Relaxed structures from a DFT study of these cases:
- bulk polar (Pca21) Hf0.5Zr0.5O2; ordered alloy, stress-free
- bulk bcc Mo; stress-free
- a shorted capacitor of polar (Pca21) Hf0.5Zr0.5O2 (001) between Mo(110) electrodes; 8 cation planes thick, ordered alloy, bcc Mo strained to fit the film, abrupt single-domain model

They can include metastable forms, forms that only their symmetry keeps from distorting, and reference structures, such as a clean host or a free molecule. Many lattices were held, and may come from another functional. Learned potentials proposed many of the starting structures, and made any amorphous part.

A periodic stack of film and electrode (21 Hf, 55 Mo, 96 O, 6 Ti and 21 Zr atoms), relaxed in r2SCAN+rVV10 with its third lattice vector free:
199
Lattice="5.2453 0 0 0.0046 15.1053 0 1.855 4.9356 31.2812" pbc="T T T"
Zr 2.577 2.534 0.004
Hf 5.124 4.991 0.065
O 0.789 1.59 0.575
O 3.404 5.972 0.634
O 3.401 11.019 0.638
O 0.771 11.628 0.715
O 3.464 0.955 0.762
O 0.825 6.598 0.801
O 1.436 3.958 1.102
O 4.03 8.575 1.14
O 4.071 3.59 1.208
O 1.39 9.068 1.156
O 4.029 13.61 1.174
O 1.386 14.108 1.176
Hf 0.194 2.572 2.452
Zr 2.79 4.989 2.477
Hf 0.188 7.675 2.492
Zr 2.803 10.029 2.457
Hf 0.189 12.676 2.472
Zr 2.818 15.003 2.512
O 1.952 1.633 3.132
O 4.589 0.912 3.201
O 4.562 5.962 3.161
O 1.939 6.68 3.196
O 4.578 10.988 3.172
O 1.956 11.726 3.161
O 3.863 3.595 3.71
O 1.213 3.978 3.679
O 3.871 8.635 3.708
O 1.238 9.042 3.718
O 3.893 13.646 3.733
O 1.241 14.058 3.729
Zr 2.477 2.611 5.001
Hf 5.089 4.951 4.99
Zr 2.472 7.651 5.021
Hf 5.089 9.986 5.005
Zr 2.473 12.673 5.027
Hf 5.105 15.015 5.021
O 0.707 1.623 5.692
O 3.331 5.917 5.66
O 0.693 6.662 5.682
O 3.324 10.947 5.663
O 0.692 11.7 5.682
O 3.331 15.99 5.66
O 1.401 3.993 6.242
O 4.045 3.575 6.251
O 4.041 8.609 6.258
O 1.391 9.028 6.256
O 4.042 13.648 6.264
O 1.399 14.059 6.261
Hf 5.441 2.633 7.528
Zr 2.817 4.968 7.539
Hf 5.436 7.653 7.534
Zr 2.811 9.987 7.545
Hf 5.431 12.686 7.533
Zr 2.809 15.038 7.541
O 1.954 1.659 8.199
O 4.597 5.929 8.194
O 1.969 6.703 8.162
O 4.589 10.968 8.192
O 1.966 11.735 8.159
O 4.593 16.022 8.203
O 3.896 3.578 8.789
O 1.248 4.001 8.797
O 3.891 8.606 8.79
O 1.246 9.033 8.788
O 3.887 13.658 8.784
O 1.244 14.069 8.78
Zr 2.468 12.667 10.049
Hf 5.101 15.029 10.039
Zr 2.478 2.635 10.074
Hf 5.088 4.955 10.069
Zr 2.461 7.643 10.075
Hf 5.082 9.972 10.055
O 3.293 5.879 10.655
O 0.665 6.699 10.673
O 3.296 10.925 10.659
O 0.659 11.729 10.665
O 3.333 15.991 10.698
O 0.713 16.729 10.763
O 4.037 3.56 11.333
O 1.394 4.001 11.341
O 4.019 8.6 11.323
O 1.368 9.046 11.314
O 4.035 13.659 11.302
O 1.386 14.067 11.299
Hf 5.426 12.678 12.537
Zr 2.802 15.032 12.545
Hf 5.465 2.636 12.594
Zr 2.829 5.002 12.602
Hf 5.448 7.662 12.586
Zr 2.813 9.983 12.586
O 4.683 5.847 13.085
O 2.037 6.792 13.065
O 4.621 10.926 13.13
O 1.995 11.797 13.077
O 2.012 16.784 13.233
O 4.582 16.019 13.285
O 3.912 8.576 13.847
O 1.269 9.081 13.842
O 3.879 13.653 13.826
O 1.247 14.089 13.838
O 3.963 3.566 13.863
O 1.292 4.007 13.891
Zr 2.402 12.608 15.026
Zr 2.58 2.638 15.077
Hf 5.105 5.036 15.06
Zr 2.432 7.683 15.105
Hf 5.04 9.971 15.066
Hf 5.038 14.957 15.06
O 3.195 5.798 15.337
O 5.786 6.88 15.343
O 3.136 10.796 15.414
O 5.784 11.796 15.518
O 5.98 16.751 15.627
O 3.405 16.023 15.889
O 3.888 13.615 16.344
O 4.088 3.606 16.436
O 1.477 4.018 16.45
O 3.945 8.624 16.436
O 1.262 9.12 16.402
O 1.27 14.009 16.433
Ti 5.577 17.756 17.173
Ti 2.903 5.206 17.351
Ti 5.454 7.688 17.382
Ti 2.775 9.943 17.411
Ti 5.278 12.626 17.396
Ti 2.695 14.851 17.393
O 1.998 6.857 17.506
O 4.654 5.934 17.576
O 4.105 11.207 17.732
O 1.718 16.359 18.001
O 1.456 11.368 18.062
O 4.561 16.932 18.534
Mo 1.988 7.228 19.602
Mo 5.823 15.381 19.64
Mo 4.766 5.818 19.673
Mo 1.41 9.938 19.742
Mo 1.205 12.693 19.746
Mo 2.82 16.914 19.736
Mo 4.33 8.59 19.822
Mo 3.968 11.337 19.801
Mo 3.534 14.01 19.843
Mo 2.377 4.465 19.887
Mo 5.244 3.182 19.966
Mo 3.38 6.556 21.917
Mo 5.777 7.903 21.892
Mo 2.9 9.269 21.916
Mo 5.327 10.668 21.92
Mo 2.452 12.006 21.931
Mo 4.865 13.397 21.95
Mo 1.945 14.779 21.893
Mo 4.321 16.122 21.905
Mo 1.435 17.488 21.926
Mo 3.821 3.809 21.952
Mo 6.233 5.237 21.953
Mo 2.409 4.499 24.103
Mo 4.793 5.871 24.105
Mo 1.954 7.239 24.124
Mo 4.359 8.604 24.103
Mo 1.495 9.956 24.103
Mo 3.873 11.34 24.131
Mo 6.257 12.709 24.114
Mo 3.392 14.076 24.096
Mo 5.783 15.454 24.112
Mo 2.911 16.817 24.101
Mo 5.282 18.216 24.095
Mo 6.225 5.177 26.3
Mo 3.37 6.563 26.31
Mo 5.753 7.875 26.331
Mo 2.886 9.257 26.292
Mo 5.271 10.634 26.314
Mo 2.438 12.064 26.333
Mo 4.812 13.414 26.322
Mo 1.934 14.767 26.33
Mo 4.316 16.13 26.251
Mo 6.739 17.53 26.264
Mo 3.864 18.889 26.262
Mo 2.515 4.533 28.317
Mo 3.958 11.285 28.345
Mo 5.257 18.096 28.296
Mo 6.767 9.96 28.395
Mo 5.739 15.541 28.391
Mo 4.841 5.742 28.546
Mo 4.283 8.465 28.509
Mo 3.398 14.265 28.518
Mo 2.824 16.811 28.507
Mo 1.801 7.067 28.567
Mo 6.219 12.604 28.561
O 3.18 9.919 29.76
O 5.991 8.655 29.896
O 5.243 14.107 29.881
O 2.576 18.403 30.015
O 5.177 19.244 30.046
O 2.501 13.265 30.084
Zr 4.299 12.581 31.226
Hf 6.929 14.928 31.236
Zr 4.284 17.64 31.225
Hf 6.92 19.915 31.211

A periodic stack of film and electrode (21 Hf, 55 Mo, 96 O, 6 Ti and 21 Zr atoms), relaxed in r2SCAN+rVV10 with its third lattice vector free:
199
Lattice="5.2453 0 0 0.0046 15.1053 0 2.3221 -1.6735 31.5305" pbc="T T T"
Ti 2.539 2.516 0.038
Ti 5.11 10.086 0.125
Ti 2.448 12.465 0.07
Ti 2.548 7.534 0.187
Ti 5.141 0.008 0.326
Ti 5.169 5.055 0.353
O 3.495 0.994 0.66
O 0.915 1.534 0.735
O 3.479 6.008 0.728
O 3.485 11.038 0.712
O 0.846 11.541 0.749
O 0.858 6.58 0.776
O 1.456 3.955 1.082
O 1.557 8.927 1.148
O 4.076 13.645 1.103
O 1.413 13.989 1.09
O 4.115 3.578 1.163
O 4.195 8.682 1.158
Zr 2.786 -0.098 2.415
Hf 5.427 12.667 2.448
Hf 0.227 2.596 2.453
Zr 2.828 4.928 2.476
Hf 0.239 7.668 2.482
Zr 2.844 9.982 2.466
O 4.614 0.874 3.095
O 4.629 5.918 3.14
O 1.979 1.603 3.179
O 1.992 6.65 3.185
O 4.599 10.99 3.21
O 1.964 11.693 3.156
O 3.904 3.56 3.71
O 1.26 3.966 3.685
O 3.908 8.601 3.712
O 1.266 9.025 3.716
O 3.87 13.66 3.674
O 1.231 14.032 3.672
Hf 5.113 -0.097 4.965
Zr 2.497 2.585 5.003
Hf 5.123 4.936 4.985
Zr 2.503 7.625 5.011
Hf 5.121 9.974 5.005
Zr 2.498 12.656 4.98
O 3.36 0.868 5.641
O 0.712 1.608 5.664
O 3.364 5.901 5.65
O 0.723 6.644 5.681
O 3.36 10.947 5.677
O 0.737 11.67 5.699
O 4.069 3.563 6.243
O 1.42 3.975 6.231
O 4.077 13.632 6.223
O 1.428 14.046 6.219
O 4.07 8.599 6.253
O 1.424 9.007 6.251
Zr 2.836 -0.088 7.512
Hf 5.456 2.605 7.512
Zr 2.837 4.941 7.522
Hf 5.459 7.638 7.522
Zr 2.833 9.983 7.531
Hf 5.461 12.683 7.509
O 1.988 1.648 8.146
O 4.613 0.888 8.182
O 4.608 5.927 8.195
O 1.987 6.678 8.164
O 4.605 10.979 8.22
O 1.972 11.702 8.198
O 3.912 3.564 8.771
O 1.266 3.982 8.768
O 3.91 8.607 8.781
O 1.266 9.013 8.779
O 3.914 13.638 8.764
O 1.269 14.051 8.763
Hf 5.115 -0.097 10.038
Zr 2.489 2.597 10.047
Hf 5.112 4.931 10.042
Zr 2.495 7.618 10.05
Hf 5.123 9.969 10.04
Zr 2.507 12.671 10.049
O 3.329 0.846 10.653
O 5.949 1.631 10.681
O 3.336 5.887 10.678
O 5.946 6.665 10.692
O 3.372 10.95 10.735
O 5.988 11.66 10.764
O 4.051 3.556 11.302
O 1.406 3.987 11.3
O 4.068 8.604 11.31
O 1.42 9.009 11.309
O 4.072 13.625 11.305
O 1.427 14.041 11.287
Zr 2.834 -0.063 12.564
Hf 5.463 2.617 12.566
Zr 2.838 4.934 12.583
Hf 5.458 7.634 12.563
Zr 2.835 9.962 12.57
Hf 5.476 12.68 12.569
O 4.656 0.846 13.139
O 2.017 1.694 13.134
O 2.003 6.713 13.145
O 4.63 5.903 13.182
O 1.994 11.689 13.259
O 4.577 11.006 13.368
O 3.926 3.539 13.834
O 1.276 4.008 13.839
O 3.912 8.61 13.846
O 3.95 13.636 13.839
O 1.296 14.045 13.798
O 1.271 9.026 13.857
Hf 5.115 -0.067 15.042
Zr 2.449 2.636 15.109
Hf 5.074 4.937 15.093
Zr 2.45 7.562 15.083
Hf 5.097 9.921 15.116
Zr 2.581 12.652 15.072
O 3.298 0.839 15.532
O 5.907 1.682 15.566
O 3.247 5.809 15.569
O 5.888 6.691 15.673
O 6.135 11.583 15.79
O 3.581 11.091 16.058
O 1.44 14.02 16.253
O 3.984 3.529 16.398
O 1.278 4.048 16.404
O 3.959 8.577 16.364
O 1.355 8.965 16.449
O 4.062 13.683 16.45
Zr 2.81 0.056 17.531
Hf 5.579 12.691 17.453
Hf 5.431 2.613 17.58
Hf 5.371 7.668 17.637
Zr 2.818 4.794 17.669
Zr 2.795 9.861 17.654
O 2.107 1.942 17.836
O 4.707 0.777 17.948
O 4.199 6.141 18.052
O 1.551 6.346 18.405
O 1.824 11.498 18.367
O 6.559 14.047 18.688
Mo 2.12 2.305 19.985
Mo 6.059 10.353 20.024
Mo 4.839 0.877 20.074
Mo 1.527 4.949 20.146
Mo 6.653 7.707 20.123
Mo 3.797 9.045 20.145
Mo 3.159 11.828 20.129
Mo 4.451 3.588 20.175
Mo 4.108 6.328 20.162
Mo 2.538 -0.522 20.33
Mo 5.376 13.192 20.31
Mo 6.396 0.201 22.292
Mo 3.536 1.556 22.28
Mo 5.946 2.89 22.27
Mo 3.07 4.281 22.296
Mo 5.493 5.666 22.295
Mo 2.639 7.024 22.297
Mo 5.048 8.383 22.293
Mo 2.17 9.777 22.271
Mo 4.562 11.114 22.284
Mo 1.674 12.468 22.31
Mo 4.036 13.885 22.33
Mo 2.595 -0.529 24.483
Mo 4.962 0.858 24.479
Mo 2.124 2.241 24.458
Mo 4.517 3.606 24.46
Mo 6.902 4.955 24.47
Mo 4.054 6.323 24.493
Mo 6.47 7.714 24.474
Mo 3.607 9.06 24.495
Mo 5.986 10.425 24.468
Mo 3.12 11.811 24.469
Mo 5.494 13.193 24.463
Mo 6.446 0.169 26.608
Mo 3.569 1.568 26.636
Mo 4.55 11.148 26.65
Mo 4.023 -1.254 26.668
Mo 5.934 2.902 26.688
Mo 3.077 4.261 26.71
Mo 5.487 5.66 26.674
Mo 2.603 6.996 26.678
Mo 4.998 8.376 26.673
Mo 2.174 9.764 26.659
Mo 6.905 12.487 26.687
Mo 2.643 -0.449 28.722
Mo 4.903 0.748 28.779
Mo 7.171 2.099 28.809
Mo 6.832 4.947 28.805
Mo 6.59 7.801 28.842
Mo 3.643 9.117 28.78
Mo 3.218 11.645 28.84
Mo 5.587 13.318 28.772
Mo 4.416 3.688 28.901
Mo 4.195 6.186 28.927
Mo 5.92 10.342 28.874
O 2.66 3.494 30.13
O 3.031 7.638 30.141
O 4.923 11.948 30.113
O 7.421 13.119 30.095
O 5.443 2.171 30.202
O 5.844 6.44 30.203
